Relaxed structures from a DFT study of F on O's site next to interstitial F in In2O3 (Ia-3)

They can include metastable forms, forms that only their symmetry keeps from distorting, and reference structures, such as a clean host or a free molecule. Many lattices were held, and may come from another functional. Learned potentials proposed many of the starting structures, and made any amorphous part.

A supercell with the defect (2 F, 64 In and 95 O atoms, charge +1, net moment 1 μB), relaxed in HSE06:
161
Lattice="0 -10.157 -10.157 0 -10.157 10.157 -10.157 0 10.157" pbc="T T T"
In -2.2 -10.146 -7.618
In -0.001 -7.618 -7.286
O -0.971 -11.598 -6.441
O -1.405 -8.827 -6.049
In -2.523 -12.372 -5.09
O -1.402 -13.925 -4.101
O -3.653 -8.825 -4.109
O -4.084 -11.588 -3.737
O -1.311 -11.147 -3.679
O -0.969 -6.503 -3.737
In -2.218 -15.236 -2.521
In -2.869 -10.17 -2.549
In -2.197 -5.09 -2.529
In -5.085 -12.687 -2.202
In -0.001 -7.616 -2.201
O -3.747 -14.258 -1.421
O -0.969 -13.811 -1.353
O -6.421 -11.119 -1.427
O -1.343 -9.193 -1.432
O -4.105 -8.743 -1.342
O -0.967 -3.658 -1.344
O -1.425 -16.568 -0.963
O -3.664 -11.5 -0.967
O -1.419 -6.424 -0.966
In -0.002 -15.229 -0.003
In -2.537 -13.038 -0.015
In -7.632 -12.33 -0.031
In -5.089 -10.156 -0.002
In -0.003 -10.162 -0.009
In -2.547 -7.96 -0.012
In -5.077 -5.081 0.006
In -0.01 -5.061 0.013
In -2.535 -2.887 0.011
O -1.432 -1.308 0.944
O -3.669 -16.576 0.969
O -1.43 -11.498 0.961
O -6.493 -8.809 0.966
O -3.656 -6.429 0.979
O -8.812 -11.009 1.229
O -0.989 -18.872 1.332
O -4.108 -13.834 1.326
O -0.973 -8.732 1.328
O -4.111 -3.661 1.349
O -1.359 -14.263 1.414
O -6.074 -11.58 1.379
O -3.74 -9.2 1.43
O -6.428 -6.046 1.417
O -1.337 -4.08 1.423
In -0.021 -12.698 2.192
In -5.093 -7.618 2.196
In -2.879 -15.258 2.531
In -7.31 -10.169 2.517
In -2.191 -10.141 2.505
In -2.873 -5.071 2.541
In -5.094 -12.778 2.827
In -0.014 -7.627 2.877
In -5.079 -2.538 2.883
F -8.373 -11.985 3.471
F -9.548 -14.089 3.624
O -8.803 -9.168 3.647
O -4.117 -16.66 3.735
O -1.351 -16.213 3.656
O -6.546 -14.239 3.696
O -1.076 -11.588 3.724
O -3.783 -11.141 3.675
O -6.062 -8.753 3.741
O -4.131 -6.5 3.736
O -1.358 -6.083 3.673
O -6.435 -4.101 3.653
O -3.729 -0.977 3.656
O -3.703 -13.904 4.095
O -1.458 -8.83 4.094
O -8.741 -6.411 4.097
O -3.657 -3.743 4.111
O -6.152 -11.502 4.21
In -10.113 -10.187 5.049
In -2.53 -17.448 5.082
In -5.083 -15.267 5.084
In -0.006 -15.239 5.072
In -2.58 -12.385 5.122
In -0.034 -10.154 5.075
In -7.624 -7.942 5.081
In -2.571 -7.269 5.061
In -5.096 -5.065 5.077
In -7.628 -2.877 5.065
In -5.07 -0.01 5.075
In -7.512 -12.984 5.177
In -5.01 -10.03 5.161
In -0.034 -5.217 5.183
O -6.505 -16.585 6.045
O -1.443 -13.909 6.048
O -8.662 -11.49 6.105
O -3.618 -8.78 6.099
O -6.51 -6.405 6.056
O -8.785 -14.26 6.397
O -5.999 -13.829 6.448
O -9.177 -8.743 6.416
O -6.065 -3.642 6.423
O -6.42 -19.351 6.492
O -3.733 -16.22 6.502
O -4.096 -11.556 6.458
O -1.356 -11.133 6.497
O -6.408 -9.142 6.534
O -1.025 -6.559 6.456
O -3.751 -6.031 6.501
O -8.826 -4.106 6.485
In -5.076 -17.788 7.275
In -10.148 -12.699 7.271
In -0.009 -12.703 7.253
In -5.076 -7.577 7.308
In -7.259 -15.242 7.617
In -7.948 -10.132 7.646
In -7.292 -5.062 7.615
In -2.874 -10.165 7.654
In -10.148 -17.772 7.969
In -5.064 -12.69 7.998
O -8.821 -16.173 8.707
O -3.731 -14.268 8.746
O -6.419 -11.124 8.746
O -1.352 -9.161 8.719
O -8.82 -6.034 8.75
O -9.195 -1.418 8.75
O -6.047 -16.659 8.81
O -9.187 -11.584 8.821
O -4.112 -8.729 8.829
O -6.065 -6.484 8.823
O -8.725 -18.941 9.142
O -6.505 -13.892 9.186
O -3.657 -11.498 9.214
O -8.745 -8.807 9.189
O -6.517 -3.727 9.193
In -7.616 -17.426 10.149
In -0.024 -10.117 10.089
In -5.085 -5.08 10.144
In -7.623 -12.354 10.165
In -5.086 -10.153 10.172
In -2.549 -7.948 10.164
In -7.624 -7.276 10.15
O -8.746 -13.89 11.128
O -6.516 -8.811 11.13
O -8.73 -3.7 11.203
O -9.186 -16.657 11.484
O -6.061 -11.579 11.503
O -9.192 -6.5 11.499
O -8.833 -11.13 11.589
O -3.747 -9.183 11.588
O -6.41 -6.051 11.581
In -10.123 -2.413 12.282
In -5.082 -7.63 12.354
In -7.969 -15.23 12.688
In -7.286 -10.163 12.699
In -7.956 -5.135 12.667
O -8.84 -9.188 13.805
O -9.212 -13.8 13.887
O -6.061 -8.74 13.891
O -6.497 -11.498 14.264
O -8.737 -6.419 14.268
In -7.619 -7.979 15.231
O -8.757 -11.493 16.16
O -9.199 -8.727 16.557
In -7.969 -10.16 17.745
